Relaxed structures: AlAs0.8125Sb0.1875/AlAs0.1875Sb0.8125 on AlAs0.5Sb0.5(001)

Each layer is strained to the substrate's lattice, and an alloy is one quasirandom cell.

Bulk AlAs0.8125Sb0.1875, strained in its (001) plane (AlAs0.8125Sb0.1875), relaxed in r2SCAN+rVV10:
{"group": "Pmm2", "cell": {"a": 8.365, "b": 8.365, "c": 11.199}, "sites": [["Al", "2e", 0.2354, 0, 0.8072], ["Al", "2e", 0.2469, 0, 0.3149], ["Al", "2f", 0.236, 0.5, 0.308], ["Al", "2f", 0.2374, 0.5, 0.8052], ["Al", "2g", 0, 0.2482, 0.0606], ["Al", "2g", 0, 0.249, 0.5581], ["Al", "2h", 0.5, 0.2382, 0.5689], ["Al", "2h", 0.5, 0.2501, 0.0777], ["As", "1a", 0, 0, 0.4375], ["As", "1a", 0, 0, 0.9382], ["As", "1b", 0, 0.5, 0.4384], ["As", "1b", 0, 0.5, 0.9377], ["As", "1c", 0.5, 0, 0.437], ["As", "4i", 0.2434, 0.2479, 0.1902], ["As", "4i", 0.2439, 0.2479, 0.6846], ["Sb", "1c", 0.5, 0, 0.9368], ["Sb", "1d", 0.5, 0.5, 0.4374], ["Sb", "1d", 0.5, 0.5, 0.9367]]}

Bulk AlAs0.1875Sb0.8125, strained in its (001) plane (AlAs0.1875Sb0.8125), relaxed in r2SCAN+rVV10:
{"group": "C2", "cell": {"a": 11.83, "b": 11.83, "c": 12.432, "beta": 90.0}, "sites": [["Al", "4c", 0.1137, 0.1247, 0.8756], ["Al", "4c", 0.1186, 0.119, 0.3673], ["Al", "4c", 0.119, 0.8819, 0.1323], ["Al", "4c", 0.1195, 0.8827, 0.6343], ["Al", "4c", 0.1198, 0.3667, 0.1152], ["Al", "4c", 0.126, 0.6258, 0.8771], ["Al", "4c", 0.1262, 0.3739, 0.623], ["Al", "4c", 0.127, 0.6253, 0.3753], ["As", "2a", 0, 0.2441, 0], ["As", "4c", 0.0007, 0.0029, 0.7528], ["Sb", "2a", 0, 0.7551, 0], ["Sb", "2b", 0, 0.2453, 0.5], ["Sb", "2b", 0, 0.755, 0.5], ["Sb", "4c", 0.0008, 0.4973, 0.2476], ["Sb", "4c", 0.245, 0.0003, 0.4999], ["Sb", "4c", 0.2461, 0.9993, 0.9997], ["Sb", "4c", 0.2479, 0.2507, 0.2482], ["Sb", "4c", 0.248, 0.2498, 0.7529]]}

A superlattice of the two layers (48 Al, 25 As and 23 Sb atoms), relaxed in r2SCAN:
96
Lattice="8.3651 0 0 0 8.3651 0 0 0 35.4459" pbc="T T T"
Al -0.001 0.121 0.717
Al 0.026 4.056 0.687
Al 4.187 0.011 0.838
Al 4.16 4.171 0.806
As 2.056 0.042 2.139
As 6.313 0.043 2.139
As 2.055 4.138 2.139
As 6.311 4.139 2.095
Al 1.975 6.273 3.434
Al 6.392 6.265 3.421
Al 6.278 2.1 3.547
Al 2.089 2.09 3.561
As 4.186 2.094 4.941
As 8.363 2.094 4.904
Sb 4.187 6.271 4.89
As 8.363 6.271 4.896
Al 8.363 0.006 6.257
Al 0 4.177 6.26
Al 4.185 0.087 6.391
Al 4.184 4.095 6.395
As 2.038 0.013 7.688
As 6.329 0.013 7.688
As 2.038 4.17 7.688
As 6.329 4.169 7.688
Al 1.984 6.271 9.048
Al 6.382 6.273 9.045
Al 1.97 2.094 9.066
Al 6.397 2.091 9.062
Sb 4.186 2.095 10.526
As 8.363 2.094 10.538
Sb 4.186 6.269 10.523
As 8.363 6.27 10.532
Al 0.001 0.011 11.907
Al 8.357 4.17 11.922
Al 4.192 4.184 12.116
Al 4.183 8.363 12.101
As 2.035 0.01 13.362
As 6.332 0.01 13.362
As 2.035 4.17 13.363
As 6.332 4.172 13.407
Al 2.055 2.092 14.746
Al 1.983 6.271 14.697
Al 6.39 6.297 14.728
Al 6.309 2.065 14.776
As 4.165 2.064 16.103
As 0.015 2.075 16.16
As 0.02 6.296 16.179
Sb 4.172 6.287 16.186
Al 8.361 4.177 17.494
Al 0.089 0.014 17.569
Al 4.191 4.034 17.587
Al 4.077 0.136 17.661
As 2.049 0.059 19.096
Sb 6.299 0.05 19.106
Sb 2.059 4.143 19.115
Sb 6.311 4.129 19.16
Al 2.088 6.389 20.515
Al 1.974 1.995 20.663
Al 6.268 6.302 20.654
Al 6.412 2.055 20.803
As 0.056 2.04 22.243
Sb 4.15 2.051 22.192
Sb 0.042 6.305 22.182
Sb 4.133 6.322 22.185
Al 0.027 4.085 23.644
Al 4.164 4.185 23.724
Al 4.072 0.006 23.845
Al 0.099 0.076 23.762
As 2.065 0.013 25.284
Sb 6.289 0.01 25.283
Sb 2.072 4.175 25.297
Sb 6.297 4.172 25.287
Al 2.086 1.985 26.776
Al 2.076 6.386 26.764
Al 6.272 2.073 26.9
Al 6.286 6.293 26.886
Sb 0.041 2.047 28.436
Sb 4.135 2.046 28.432
Sb 0.043 6.323 28.437
Sb 4.138 6.32 28.438
Al 0.033 4.186 29.96
Al 4.148 4.169 29.979
Al 0.101 0.003 30.102
Al 4.072 0.017 30.117
Sb 6.286 4.158 31.54
As 2.074 0.025 31.602
Sb 6.281 0.018 31.59
Sb 2.078 4.17 31.6
Al 2.085 6.383 33.05
Al 2.001 1.996 33.128
Al 6.273 6.259 33.126
Al 6.377 2.097 33.204
As 0.026 2.073 34.639
Sb 4.169 2.076 34.663
Sb 0.019 6.285 34.682
Sb 4.158 6.289 34.685
